Relaxed structures: Fm-3m CdO(100) on P63/mmc WSe2(0001)

5 cells of CdO(100) on 6 of WSe2(0001), with [011] along [11-20]; the film is strained by +3.0% and −0.8% in the plane and −0.9% along its normal. The learned potential PET-MAD placed the film on the substrate, for up to three pairs of terminations. DFT then relaxed up to 6 Å on each side of the interface, with the rest of the substrate held and the rest of the film rigid, and the same atoms of each slab alone.

The strained slab of Fm-3m CdO(100) alone (50 Cd and 50 O atoms), relaxed in r2SCAN+rVV10:
100
Lattice="3.2993 0 0 0 17.1438 0 0 0 34.56" pbc="T T F"
Cd 1.477 1.555 6.836
O 3.124 3.27 6.826
Cd 1.477 4.984 6.836
O 3.124 6.698 6.826
Cd 1.477 8.413 6.836
O 3.124 10.127 6.826
Cd 1.477 11.841 6.836
O 3.124 13.556 6.826
Cd 1.477 15.27 6.836
O 3.124 16.985 6.826
O 1.475 1.556 9.144
Cd 3.125 3.269 9.136
O 1.475 4.984 9.144
Cd 3.125 6.698 9.136
O 1.475 8.413 9.144
Cd 3.125 10.127 9.136
O 1.475 11.842 9.144
Cd 3.125 13.555 9.136
O 1.475 15.271 9.144
Cd 3.125 16.984 9.136
Cd 1.476 1.556 11.45
O 3.126 3.271 11.45
Cd 1.476 4.985 11.45
O 3.126 6.699 11.45
Cd 1.476 8.414 11.45
O 3.126 10.128 11.45
Cd 1.476 11.843 11.45
O 3.126 13.557 11.45
Cd 1.476 15.271 11.45
O 3.126 16.986 11.45
O 1.476 1.556 13.782
Cd 3.126 3.271 13.782
O 1.476 4.985 13.782
Cd 3.126 6.699 13.782
O 1.476 8.414 13.782
Cd 3.126 10.128 13.782
O 1.476 11.843 13.782
Cd 3.126 13.557 13.782
O 1.476 15.271 13.782
Cd 3.126 16.986 13.782
Cd 1.476 1.556 16.114
O 3.126 3.271 16.114
Cd 1.476 4.985 16.114
O 3.126 6.699 16.114
Cd 1.476 8.414 16.114
O 3.126 10.128 16.114
Cd 1.476 11.843 16.114
O 3.126 13.557 16.114
Cd 1.476 15.271 16.114
O 3.126 16.986 16.114
O 1.476 1.556 18.447
Cd 3.126 3.271 18.447
O 1.476 4.985 18.447
Cd 3.126 6.699 18.447
O 1.476 8.414 18.447
Cd 3.126 10.128 18.447
O 1.476 11.843 18.447
Cd 3.126 13.557 18.447
O 1.476 15.271 18.447
Cd 3.126 16.986 18.447
Cd 1.476 1.556 20.779
O 3.126 3.271 20.779
Cd 1.476 4.985 20.779
O 3.126 6.699 20.779
Cd 1.476 8.414 20.779
O 3.126 10.128 20.779
Cd 1.476 11.843 20.779
O 3.126 13.557 20.779
Cd 1.476 15.271 20.779
O 3.126 16.986 20.779
O 1.476 1.556 23.111
Cd 3.126 3.271 23.111
O 1.476 4.985 23.111
Cd 3.126 6.699 23.111
O 1.476 8.414 23.111
Cd 3.126 10.128 23.111
O 1.476 11.843 23.111
Cd 3.126 13.557 23.111
O 1.476 15.271 23.111
Cd 3.126 16.986 23.111
Cd 1.475 1.555 25.424
O 3.125 3.27 25.415
Cd 1.475 4.984 25.424
O 3.125 6.699 25.415
Cd 1.475 8.412 25.424
O 3.125 10.128 25.415
Cd 1.475 11.841 25.424
O 3.125 13.556 25.415
Cd 1.475 15.27 25.424
O 3.125 16.985 25.415
O 1.474 1.555 27.734
Cd 3.126 3.269 27.723
O 1.474 4.984 27.734
Cd 3.126 6.698 27.723
O 1.474 8.412 27.734
Cd 3.126 10.127 27.723
O 1.474 11.841 27.734
Cd 3.126 13.556 27.723
O 1.474 15.27 27.734
Cd 3.126 16.984 27.723
